Relaxed structures from a DFT study of Si in place of Zr at the 180° domain wall on (010) in polar orthorhombic (Pca21) ZrO2

They can include metastable forms and reference structures, such as a clean host or a free molecule. Learned potentials proposed many of the starting structures, and made any amorphous part.

The defect with the wall at one place (O176SiZr87), relaxed in r2SCAN+rVV10:
264
Lattice="5.0826 5.2714 0 -5.0826 5.2714 0 0.0003 -0.0006 55.8337" pbc="T T T"
O -1.293 1.557 0.064
O -3.834 6.335 0.064
O 1.249 6.335 0.064
O -1.293 6.829 0.064
Zr 0.018 2.645 1.255
Zr -2.522 5.248 1.255
Zr 2.56 5.248 1.255
Zr 0.018 7.917 1.255
O 1.275 1.629 2.538
O -1.259 3.664 2.537
O -3.801 4.23 2.537
O 1.282 4.23 2.537
O -1.266 6.265 2.538
O 3.817 6.265 2.538
O 1.275 6.9 2.538
O -1.259 8.935 2.537
Zr -2.542 2.645 3.812
Zr 2.541 2.645 3.812
Zr 0 5.251 3.812
Zr 0 10.522 3.812
O -1.232 1.56 5.01
O -3.773 6.336 5.01
O 1.31 6.336 5.01
O -1.232 6.832 5.01
O 1.396 3.739 5.158
O -1.146 4.158 5.158
O 3.937 4.158 5.158
O 1.396 9.01 5.158
Zr 0.1 2.521 6.297
Zr -2.44 5.377 6.297
Zr 2.642 5.377 6.297
Zr 0.1 7.792 6.297
O -0.706 0.744 7.336
O -0.706 6.016 7.336
O -3.247 7.154 7.336
O 1.836 7.154 7.336
O -0.747 3.394 7.925
O -3.289 4.504 7.925
O 1.794 4.504 7.925
O -0.747 8.665 7.925
Zr -2.491 2.775 8.982
Zr 2.592 2.775 8.982
Zr 0.05 5.123 8.982
Zr 0.051 10.395 8.982
O -1.2 1.434 10.001
O -3.741 6.465 10.001
O 1.341 6.465 10.001
O -1.2 6.705 10.001
O 1.343 3.837 10.351
O -1.198 4.062 10.351
O 3.885 4.062 10.351
O 1.343 9.108 10.351
Zr 0.067 2.476 11.362
Zr -2.474 5.423 11.362
Zr 2.609 5.423 11.362
Zr 0.067 7.748 11.362
O -0.648 0.701 12.368
O -0.648 5.972 12.368
O -3.189 7.199 12.369
O 1.894 7.199 12.368
O -0.649 3.338 13.062
O -3.191 4.562 13.062
O 1.892 4.562 13.062
O -0.65 8.61 13.062
Zr -2.475 2.791 14.065
Zr 2.608 2.791 14.065
Zr 0.067 5.109 14.066
Zr 0.067 10.38 14.065
O -1.194 1.415 15.063
O -3.736 6.486 15.064
O 1.347 6.486 15.063
O -1.194 6.686 15.063
O 1.349 3.851 15.441
O -1.193 4.05 15.441
O 3.89 4.05 15.441
O 1.349 9.122 15.44
Zr 0.071 2.472 16.432
Zr -2.47 5.429 16.432
Zr 2.613 5.43 16.431
Zr 0.071 7.744 16.431
O -0.635 0.699 17.437
O -0.633 5.969 17.434
O -3.175 7.203 17.436
O 1.907 7.204 17.435
O -0.629 3.334 18.14
O -3.17 4.568 18.14
O 1.912 4.569 18.14
O -0.63 8.606 18.14
Zr -2.462 2.792 19.137
Zr 2.621 2.794 19.137
Zr 0.079 5.11 19.136
Zr 0.079 10.379 19.138
O -1.181 1.416 20.141
O -3.727 6.486 20.138
O 1.358 6.487 20.135
O -1.184 6.689 20.132
O 1.359 3.849 20.51
O -1.181 4.05 20.512
O 3.901 4.057 20.515
O 1.36 9.12 20.509
Zr 0.081 2.477 21.502
Zr -2.457 5.428 21.502
Zr 2.617 5.431 21.505
Zr 0.081 7.745 21.51
O -0.659 0.724 22.544
O -0.632 5.971 22.504
O -3.185 7.189 22.516
O 1.904 7.199 22.522
O -0.622 3.335 23.213
O -3.171 4.552 23.195
O 1.913 4.559 23.196
O -0.634 8.614 23.203
Zr -2.42 2.786 24.211
Zr 2.62 2.791 24.205
Zr 0.097 5.119 24.214
Zr 0.106 10.381 24.199
O -3.711 6.458 25.214
O 1.395 6.466 25.223
O -1.161 6.711 25.198
O -1.146 1.452 25.334
O 1.378 9.092 25.548
O 1.359 3.829 25.554
O -1.174 4.106 25.57
O 3.917 4.087 25.576
Zr 0.087 7.766 26.541
Zr -2.49 5.424 26.592
Zr 2.663 5.434 26.615
Zr 0.1 2.513 26.656
O 1.894 1.973 27.542
O 1.816 7.161 27.608
O -0.787 6.122 27.653
O -0.661 0.713 27.905
O 1.692 4.555 28.129
O -0.852 3.438 28.185
O -3.449 4.645 28.212
O -0.597 8.755 28.224
Si 0.125 10.234 29.113
Zr 2.668 2.915 29.153
Zr 0.01 5.172 29.236
Zr -2.534 2.797 29.253
O 0.894 0.934 30.174
O 3.836 4.551 30.217
O 1.131 6.4 30.387
O -1.464 6.935 30.428
O 1.103 9.025 30.372
O 1.279 3.704 30.475
O -1.35 4.329 30.524
O -1.598 1.804 30.717
Zr -2.816 5.411 31.543
Zr -0.105 2.718 31.706
Zr 2.528 5.35 31.653
Zr -0.044 7.881 31.706
O 1.214 1.613 32.846
O -1.435 8.924 32.767
O -3.934 4.264 32.859
O 1.181 4.307 32.921
O -1.378 6.298 32.939
O 1.194 6.896 32.984
O -1.294 3.627 33.069
O 3.718 6.273 33.095
Zr 2.511 2.616 34.178
Zr -0.087 5.28 34.189
Zr 5.077 5.272 34.234
Zr 2.544 7.828 34.283
O 3.745 4.155 35.34
O 1.215 3.692 35.407
O 1.212 8.973 35.398
O -1.328 4.186 35.475
O -3.928 6.384 35.5
O -1.415 6.797 35.541
O 1.127 6.363 35.575
O -1.405 1.49 35.657
Zr -0.105 2.765 36.718
Zr 2.436 5.136 36.685
Zr -2.664 5.163 36.711
Zr -0.109 7.986 36.688
O 3.237 3.366 37.715
O 0.707 4.516 37.75
O 0.672 9.794 37.712
O -1.848 3.385 37.767
O 0.755 1.853 38.316
O -1.792 6.027 38.325
O 0.729 7.148 38.34
O 3.258 6.003 38.352
Zr -0.058 0.133 39.382
Zr -0.048 5.409 39.394
Zr 2.489 7.744 39.393
Zr -2.587 7.755 39.382
O 1.206 3.823 40.404
O -1.335 4.065 40.413
O 3.745 4.057 40.401
O 1.202 9.099 40.398
O -3.879 6.468 40.745
O -1.334 1.417 40.761
O 1.201 6.465 40.764
O -1.339 6.694 40.752
Zr -0.058 2.781 41.767
Zr -2.603 5.109 41.764
Zr 2.485 5.103 41.768
Zr -0.058 8.052 41.766
O -1.883 3.331 42.773
O 3.203 3.33 42.772
O 0.663 4.554 42.774
O 0.658 9.828 42.769
O 0.669 1.918 43.464
O -1.873 5.967 43.464
O 3.207 5.966 43.467
O 0.665 7.193 43.468
Zr -0.046 0.149 44.47
Zr -0.046 5.421 44.469
Zr -2.587 7.737 44.47
Zr 2.495 7.738 44.469
O 1.219 3.842 45.469
O -1.322 4.045 45.469
O 3.76 4.044 45.468
O 1.219 9.115 45.468
O -1.323 1.41 45.843
O -3.865 6.477 45.843
O 1.217 6.477 45.844
O -1.324 6.681 45.843
Zr -0.042 2.784 46.837
Zr -2.583 5.103 46.837
Zr 2.499 5.103 46.837
Zr -0.042 8.056 46.837
O -1.865 3.334 47.846
O 0.677 4.554 47.847
O -1.865 8.605 47.846
O 0.676 9.826 47.846
O 0.672 1.922 48.539
O -1.869 5.966 48.539
O 3.213 5.966 48.539
O 0.672 7.194 48.539
Zr -0.043 0.146 49.54
Zr -0.043 5.418 49.54
Zr -2.585 7.742 49.54
Zr 2.498 7.742 49.54
O 1.224 3.832 50.558
O -1.317 4.057 50.557
O 3.766 4.057 50.558
O 1.225 9.103 50.557
O -1.319 1.43 50.907
O -3.861 6.459 50.907
O 1.222 6.459 50.907
O -1.319 6.701 50.907
Zr -0.026 2.771 51.92
Zr -2.568 5.119 51.92
Zr 2.515 5.119 51.92
Zr -0.026 8.042 51.92
O -1.767 3.391 52.984
O -4.309 4.498 52.984
O 0.774 4.498 52.984
O -1.767 8.663 52.984
O 0.727 1.878 53.571
O -1.815 6.011 53.571
O 3.268 6.011 53.571
O 0.727 7.15 53.571
Zr -0.079 0.102 54.605
Zr -0.079 5.374 54.605
Zr -2.621 7.788 54.605
Zr 2.462 7.788 54.605
O 1.173 3.737 55.751
O -1.369 4.154 55.752
O 3.714 4.154 55.752
O 1.172 9.009 55.751
